Relaxed surfaces of BaAlSiMgLiN4 (P42)

Miller indices refer to the conventional cell with roughly a = 8.1 Å, c = 6.6 Å. A slab's termination, or an adsorbate's site, needn't be the most stable one. Unless it was free, the lattice is the bulk crystal's, which may come from another functional.

A (100) slab (8 Al, 8 Ba, 8 Li, 8 Mg, 32 N and 8 Si atoms), relaxed in r2SCAN+rVV10 with the first 34 atoms held:
72
Lattice="6.5391 0 0 0 8.1421 0 0 0 32.0843" pbc="T T F"
N 1.611 1.968 12.497
N 4.924 1.991 12.662
Li 0.018 0.922 13.118
Mg 3.248 0.958 13.121
Si 1.626 6.35 13.204
Al 4.905 6.357 13.159
N 3.19 7.125 13.659
N 0.074 7.044 13.824
N 4.881 4.597 14.074
N 1.655 4.762 14.051
Si 4.896 2.838 14.25
Al 1.636 2.883 14.257
N 3.343 2.218 14.944
N 6.459 2.383 15.025
Li 3.287 5.218 15.12
Mg 6.517 5.221 15.085
Ba 1.682 0 16.042
Ba 4.951 0 16.042
Li 3.287 2.924 16.964
Mg 6.517 2.921 17
N 6.459 5.759 17.059
N 3.343 5.924 17.14
Al 1.636 5.259 17.827
Si 4.896 5.304 17.834
N 1.655 3.38 18.033
N 4.881 3.545 18.01
N 0.074 1.098 18.26
N 3.19 1.017 18.425
Si 1.626 1.792 18.88
Al 4.905 1.785 18.925
Li 0.018 7.22 18.966
Mg 3.248 7.185 18.963
N 4.924 6.151 19.422
N 1.611 6.174 19.587
Ba 5.26 7.738 8.179
Mg 6.524 3.247 8.925
N 6.422 5.528 8.914
N 3.391 5.897 9.041
Li 3.258 2.793 9.085
Al 1.663 5.315 9.626
Si 4.858 5.232 9.722
N 1.678 3.387 9.893
N 4.827 3.482 9.891
N 0.053 1.111 10.108
N 3.215 1.044 10.305
Si 1.621 1.761 10.709
Al 4.916 1.765 10.798
Mg 3.221 7.199 10.753
Li 0.058 7.257 10.983
N 4.931 6.156 11.279
N 1.616 6.179 11.447
Ba 0.01 4.076 11.972
Ba 3.25 4.071 11.984
Ba 3.284 4.077 20.102
Ba 6.521 4.069 20.114
N 1.622 1.955 20.632
N 4.933 1.997 20.799
Li 6.527 0.909 21.129
Mg 3.289 0.942 21.308
Si 1.613 6.369 21.334
Al 4.924 6.405 21.36
N 3.159 7.107 21.804
N 0.1 7.062 21.96
N 4.829 4.612 22.234
N 1.662 4.787 22.177
Al 1.682 2.923 22.341
Si 4.87 2.792 22.429
N 3.294 2.233 23.024
Li 3.268 5.316 23.008
N 6.505 2.573 23.145
Mg 6.515 4.806 23.197
Ba 1.354 0.356 23.878

A (110) slab (8 Al, 8 Ba, 8 Li, 8 Mg, 32 N and 8 Si atoms), relaxed in r2SCAN+rVV10:
72
Lattice="6.5391 0 0 0 11.5147 0 0 0 28.3825" pbc="T T F"
N 3.336 10.892 8.071
N 6.47 10.653 8.165
Li 0.002 1.346 8.319
Mg 3.272 1.48 8.328
Al 1.633 10.931 8.733
Si 4.902 10.949 8.77
N 4.941 1.191 9.338
Li 3.276 9.12 9.269
N 1.607 1.357 9.391
Mg 6.528 8.955 9.523
N 1.704 9.603 10.246
N 4.835 9.725 10.154
N 3.194 3.55 10.507
Al 4.894 2.626 10.552
Si 1.641 2.66 10.592
N 0.073 3.58 10.654
Ba 0.007 0.08 11.227
Ba 3.255 0.08 11.228
Ba 1.695 5.723 11.461
Ba 4.946 5.713 11.509
Si 1.635 9.024 11.943
N 0.075 8.076 11.97
Al 4.894 9.056 11.958
N 1.647 1.986 12.292
N 3.183 8.153 12.31
N 4.885 1.886 12.423
Mg 6.519 3.027 12.739
Li 3.283 3.056 12.727
N 1.597 10.404 13.076
N 4.926 10.535 13.173
Si 4.892 0.719 13.727
Al 1.636 0.753 13.707
N 6.454 4.829 13.748
N 3.345 5.007 13.705
Li 0.013 7.175 14.118
Mg 3.244 7.206 14.165
Mg 3.244 10.066 14.218
Li 0.013 10.097 14.265
N 6.454 0.928 14.634
N 3.345 0.75 14.678
Al 1.636 5.004 14.676
Si 4.892 5.038 14.656
N 4.926 6.737 15.209
N 1.597 6.869 15.306
Mg 6.519 2.73 15.644
Li 3.283 2.702 15.656
N 4.885 3.871 15.959
N 1.647 3.771 16.091
N 3.183 9.119 16.072
Si 1.635 8.249 16.44
Al 4.894 8.216 16.424
N 0.075 9.196 16.412
Ba 1.695 0.035 16.921
Ba 4.946 0.044 16.873
Ba 0.007 5.677 17.156
Ba 3.255 5.678 17.155
N 0.073 2.177 17.729
Si 1.641 3.097 17.791
Al 4.894 3.131 17.831
N 3.194 2.207 17.875
N 1.704 7.669 18.137
N 4.835 7.547 18.229
Mg 6.528 8.317 18.86
N 1.607 4.4 18.992
N 4.941 4.566 19.044
Li 3.276 8.152 19.113
Al 1.633 6.341 19.65
Si 4.902 6.323 19.613
Mg 3.272 4.277 20.054
Li 0.002 4.411 20.063
N 6.47 6.619 20.217
N 3.336 6.381 20.312

A (100) slab (8 Al, 8 Ba, 8 Li, 8 Mg, 32 N and 8 Si atoms), relaxed in r2SCAN+rVV10 with the first 32 atoms held:
72
Lattice="6.5391 0 0 0 8.1421 0 0 0 31.8575" pbc="T T F"
N 3.343 2.218 12.726
N 6.459 2.383 12.807
Li 3.287 5.218 12.902
Mg 6.517 5.221 12.867
Ba 1.682 0 13.824
Ba 4.951 0 13.824
Li 3.287 2.924 14.746
Mg 6.517 2.921 14.782
N 6.459 5.759 14.841
N 3.343 5.924 14.922
Al 1.636 5.259 15.609
Si 4.896 5.304 15.616
N 1.655 3.38 15.815
N 4.881 3.545 15.792
N 0.074 1.098 16.042
N 3.19 1.017 16.207
Si 1.626 1.792 16.662
Al 4.905 1.785 16.707
Li 0.018 7.22 16.748
Mg 3.248 7.185 16.745
N 4.924 6.151 17.204
N 1.611 6.174 17.369
Ba 3.266 4.071 17.895
Ba 6.536 4.071 17.895
N 1.611 1.968 18.421
N 4.924 1.991 18.586
Li 0.018 0.922 19.042
Mg 3.248 0.958 19.045
Si 1.626 6.35 19.128
Al 4.905 6.357 19.083
N 3.19 7.125 19.583
N 0.074 7.044 19.748
N 0.125 0.995 8.162
N 3.165 0.947 8.362
Li 0.191 7.121 8.489
Mg 3.109 7.085 8.482
Si 1.589 1.242 8.87
Al 5.012 0.727 8.973
N 4.95 6.885 9.17
N 1.635 6.099 9.318
Ba 6.508 4.037 9.364
Ba 3.291 3.931 9.47
N 1.608 2.027 10.375
N 4.946 1.878 10.479
Mg 3.234 0.919 11.03
Si 1.65 6.314 11.046
Al 4.908 6.452 10.968
Li 0.043 0.965 11.149
N 4.923 4.556 11.581
N 1.646 4.7 11.735
N 0.113 7.045 11.739
N 3.166 7.099 11.659
Si 4.913 2.815 11.968
Al 1.636 2.913 12.06
N 1.669 4.844 20.041
N 4.902 4.582 20.061
Si 4.915 2.787 20.198
Al 1.711 3.135 20.814
N 3.414 2.136 20.932
Li 3.325 5.348 20.958
Mg 6.512 5.3 21.027
N 6.39 2.229 21.051
Ba 4.897 0.012 21.812
Ba 1.627 0.128 21.756
N 1.67 3.609 22.694
Li 3.426 3.025 22.879
Mg 6.386 3.029 22.985
N 6.46 6.102 23.019
N 3.39 6.202 23.062
Al 1.73 5.289 23.233
Si 4.879 5.345 23.444
N 4.842 3.777 23.878

A (120) slab (12 Al, 12 Ba, 12 Li, 12 Mg, 48 N and 12 Si atoms), relaxed in r2SCAN+rVV10 with the first 38 atoms held:
108
Lattice="6.5391 0 0 0 18.2064 0 0 0 26.7238" pbc="T T F"
Ba 3.266 1.821 11.541
Ba 6.536 1.821 11.541
N 4.924 3.99 11.854
Mg 3.248 5.12 11.905
Li 0.018 5.15 11.923
Li 3.287 9.485 11.853
Mg 6.517 9.467 11.883
N 1.611 3.937 12.011
N 0.074 7.273 12.196
N 3.19 7.127 12.307
N 1.655 9.415 13.013
Si 4.896 17.905 13.029
Si 1.626 7.616 13.061
Al 4.905 7.59 13.097
N 4.881 9.573 13.066
Al 1.636 17.942 13.055
N 6.459 11.979 13.206
N 3.343 12.09 13.352
Ba 1.682 14.565 13.362
Ba 4.951 14.565 13.362
N 3.343 17.04 13.372
N 6.459 17.151 13.518
Al 4.905 3.334 13.626
N 4.881 1.351 13.658
N 1.655 1.508 13.711
Si 1.626 3.308 13.663
Al 1.636 11.188 13.669
Si 4.896 11.225 13.695
N 3.19 3.797 14.417
N 0.074 3.651 14.528
N 1.611 6.987 14.713
Mg 6.517 1.457 14.84
Li 0.018 5.774 14.8
Mg 3.248 5.804 14.819
Li 3.287 1.438 14.871
N 4.924 6.934 14.87
Ba 3.266 9.103 15.183
Ba 6.536 9.103 15.183
Ba 3.282 13.052 7.573
Li 6.521 15.752 8.096
N 4.764 14.918 8.227
Mg 3.179 16.114 8.231
Mg 6.517 2.017 8.311
Li 3.299 1.924 8.392
N 1.673 14.827 8.413
N 0.08 18.198 8.707
N 3.192 18.064 8.81
N 1.656 2.187 9.36
N 4.893 2.429 9.356
Al 4.93 0.112 9.459
Si 1.622 0.285 9.458
N 6.473 4.92 9.673
N 3.373 9.777 9.692
N 3.337 4.954 9.772
Ba 1.628 7.102 9.842
Ba 4.918 7.174 9.798
N 6.442 9.852 9.841
Al 1.684 10.702 9.75
Si 4.868 10.676 9.778
Al 4.922 14.301 9.918
Al 1.617 3.952 9.994
Si 4.926 4.033 10.034
N 4.86 12.304 9.978
N 1.681 12.428 10.025
Si 1.624 14.237 9.99
N 0.076 14.564 10.917
N 3.181 14.643 10.92
Li 0.037 16.668 11.073
N 1.618 17.931 11.133
Mg 6.529 12.506 11.178
Mg 3.24 16.684 11.169
Li 3.276 12.596 11.251
N 4.924 17.854 11.264
Li 0.071 12.469 15.395
N 4.945 11.393 15.456
Mg 3.194 12.421 15.511
Li 3.275 16.533 15.52
Mg 6.519 16.6 15.512
N 1.604 11.192 15.569
N 0.111 14.554 15.74
N 3.159 14.47 15.779
Al 4.871 14.653 16.648
Si 4.939 6.793 16.696
Al 1.62 6.962 16.746
Si 1.669 14.884 16.687
N 1.614 16.652 16.726
N 6.438 0.952 16.888
Ba 4.897 3.687 16.903
Ba 1.611 3.86 16.916
N 3.324 5.866 16.929
N 4.92 16.678 16.857
Si 4.867 0.126 16.967
Al 1.712 0.167 16.972
N 3.397 1.033 16.969
N 6.499 5.88 17
Si 1.647 10.647 17.255
N 4.884 8.294 17.418
N 1.651 8.752 17.364
Al 4.998 11.562 17.351
N 3.184 11.17 17.887
N 0.124 10.983 18.009
N 5.016 13.499 18.063
Mg 6.428 9.005 18.338
Li 3.394 9.104 18.25
N 1.587 14.288 18.29
Li 0.275 12.863 18.405
Mg 3.126 13.097 18.552
Ba 6.399 15.752 19.074

A (101) slab (8 Al, 8 Ba, 8 Li, 8 Mg, 32 N and 8 Si atoms), relaxed in r2SCAN+rVV10 with the first 26 atoms held:
72
Lattice="8.1421 0 0 0 10.4429 0 0 0 25.6469" pbc="T T F"
N 1.017 7.95 10.948
Ba 0 5.148 11.264
N 7.044 2.411 11.399
N 6.151 9.814 11.676
Li 0.922 1.826 11.798
Li 2.924 6.872 11.939
N 5.924 7.044 11.872
Al 1.785 9.414 11.972
Al 2.883 3.727 12.346
Ba 4.071 0.918 12.5
N 4.762 3.578 12.49
N 3.545 8.685 12.526
Si 5.304 8.557 12.648
Si 6.35 2.9 12.998
Li 5.218 5.434 13.093
Li 7.22 0.037 13.234
N 2.218 5.332 13.247
N 1.968 2.34 13.429
N 1.098 9.965 13.72
Ba 0 7.195 13.814
N 7.125 4.234 13.932
N 6.174 1.519 14.088
Mg 0.958 3.851 14.314
Mg 2.921 8.922 14.435
N 5.759 8.932 14.352
Si 1.792 0.978 14.542
Li 4.221 2.237 7.977
N 2.37 1.7 8.257
N 1.073 8.608 8.295
Ba 0.336 3.218 8.445
Li 7.083 6.078 8.41
Si 7.561 8.942 8.511
Ba 4.167 9.472 8.746
Mg 1.209 0.148 8.929
N 7.28 0.127 8.92
N 1.071 5.739 8.952
N 6.411 7.833 8.991
Mg 3.116 5.047 9.339
N 5.441 4.996 9.342
Si 1.638 7.324 9.425
N 3.378 7.109 9.713
N 4.673 1.537 9.83
Si 2.907 1.788 9.899
Al 5.189 6.687 10.036
Al 6.372 0.819 10.469
Mg 5.286 3.395 10.513
N 2.475 3.37 10.578
N 2.105 0.441 10.743
Mg 7.197 8.34 10.9
Ba 4.121 3.018 14.923
Si 2.855 5.721 14.931
Al 5.273 0.143 15.101
N 3.389 0.346 15.133
N 4.576 5.574 15.137
N 2.3 7.285 15.521
Al 6.406 4.935 15.564
Mg 5.289 7.39 15.621
Mg 7.246 1.981 15.802
N 1.068 1.71 15.98
N 2.024 4.564 16.051
N 7.071 6.498 16.29
Li 0.785 6.006 16.61
N 5.764 0.731 16.872
Al 2.054 2.933 16.881
N 6.165 3.502 16.879
Li 3.5 0.449 17.114
Al 2.888 8.023 17.064
Si 5.218 2.222 17.423
Ba 7.059 8.886 17.521
N 4.572 7.964 17.577
N 3.602 2.486 17.787
Ba 4.576 5.337 18.063

A (100) slab (16 Al, 16 Ba, 16 Li, 16 Mg, 64 N and 16 Si atoms), relaxed in r2SCAN+rVV10:
144
Lattice="8.1421 0 0 0 13.0782 0 0 0 32.0843" pbc="T T F"
Ba 7.732 7.528 8.215
Ba 7.734 12.09 8.205
Li 3.543 3.261 8.839
Mg 3.224 6.586 8.943
N 5.471 6.688 8.909
Mg 3.271 13.046 8.904
N 5.496 13.071 8.917
N 5.653 3.195 9.047
N 5.927 9.735 9.033
Li 2.744 9.812 9.11
Si 5.284 1.612 9.67
Al 5.286 4.929 9.664
Si 5.229 8.253 9.73
Al 5.203 11.36 9.749
N 3.475 1.644 9.858
N 3.349 4.879 9.878
N 3.477 8.288 9.912
N 3.339 11.372 9.936
N 1.101 6.5 10.116
N 1.068 12.959 10.133
N 0.999 9.885 10.255
Mg 7.159 3.269 10.531
N 0.999 3.352 10.547
Al 1.74 1.626 10.714
Si 1.76 4.917 10.717
Al 1.746 8.172 10.815
Mg 7.186 9.821 10.815
Si 1.748 11.441 10.764
N 6.146 1.597 11.249
Li 7.315 6.475 11.2
Li 7.287 13.07 11.179
N 6.139 8.151 11.286
N 6.183 4.892 11.422
N 6.158 11.439 11.46
Ba 4.046 3.27 11.897
Ba 4.054 0.012 11.987
Ba 4.076 6.53 11.985
Ba 4.042 9.809 12.071
N 1.988 4.991 12.505
N 1.937 11.449 12.516
N 1.988 1.589 12.653
N 1.972 8.164 12.686
Mg 0.901 3.305 12.864
Al 6.337 1.672 13.128
Si 6.342 4.873 13.179
Li 0.975 6.537 13.226
Al 6.348 8.179 13.185
Mg 0.94 9.827 13.204
Si 6.339 11.445 13.225
Li 0.963 13.057 13.195
N 7.126 3.346 13.7
N 7.103 9.887 13.687
N 7.043 6.455 13.76
N 7.039 13.014 13.769
N 4.589 1.667 14.05
N 4.756 4.878 14.027
N 4.587 8.181 14.097
N 4.752 11.433 14.073
Si 2.824 1.667 14.224
Al 2.873 4.878 14.229
Si 2.823 8.169 14.283
Al 2.868 11.451 14.298
N 2.22 3.197 14.941
N 2.371 0.089 15.031
N 2.356 6.61 15.04
N 2.228 9.734 14.966
Mg 5.217 0.046 15.078
Li 5.226 3.255 15.093
Mg 5.24 6.538 15.078
Li 5.2 9.786 15.156
Ba 0.021 1.624 15.913
Ba 0.061 4.867 15.941
Ba 8.082 11.406 16.143
Ba 8.121 8.163 16.171
Li 2.942 3.247 16.929
Mg 2.902 -0.001 17.007
N 5.786 0.071 17.045
Mg 2.925 6.585 17.007
Li 2.916 9.794 16.991
N 5.914 3.195 17.118
N 5.771 6.628 17.053
N 5.922 9.736 17.143
Si 5.319 1.63 17.801
Al 5.274 4.912 17.787
Si 5.318 8.206 17.86
Al 5.269 11.417 17.855
N 3.556 1.642 17.987
N 3.391 4.894 18.011
N 3.553 8.206 18.035
N 3.386 11.417 18.057
N 1.103 6.475 18.315
N 1.099 12.994 18.324
N 1.039 3.348 18.397
N 1.016 9.885 18.384
Al 1.794 1.64 18.899
Mg 7.203 3.288 18.88
Si 1.804 4.905 18.86
Li 7.179 6.518 18.89
Si 1.8 11.413 18.906
Li 7.167 13.076 18.858
Al 1.805 8.211 18.957
Mg 7.241 9.844 19.22
N 6.17 1.625 19.398
N 6.154 8.128 19.431
N 6.205 4.91 19.568
N 6.155 11.53 19.579
Ba 4.1 3.27 20.013
Ba 4.088 6.551 20.097
Ba 4.066 13.069 20.099
Ba 4.096 9.809 20.187
N 1.984 4.9 20.624
N 1.959 11.431 20.663
N 2.003 1.612 20.798
N 1.996 8.136 20.836
Li 0.855 6.531 20.905
Li 0.828 13.014 20.885
Al 6.396 1.633 21.27
Mg 0.956 3.281 21.269
Si 6.394 4.902 21.32
Al 6.403 8.165 21.37
Si 6.382 11.456 21.367
N 7.143 9.891 21.537
Mg 0.983 9.808 21.553
N 7.143 3.346 21.83
N 7.074 6.42 21.951
N 7.041 13.039 21.968
N 4.803 4.833 22.148
N 4.665 1.749 22.172
N 4.667 8.183 22.226
N 4.793 11.418 22.207
Al 2.939 4.821 22.335
Si 2.913 1.714 22.355
Si 2.858 8.151 22.415
Al 2.856 11.468 22.42
Li 5.398 3.273 22.975
N 2.489 9.734 23.038
Mg 4.918 0.047 23.142
N 2.215 3.196 23.051
N 2.671 0.149 23.175
N 2.647 6.532 23.167
Mg 4.872 6.507 23.181
Li 4.599 9.8 23.245
Ba 0.41 0.989 23.869
Ba 0.408 5.55 23.88
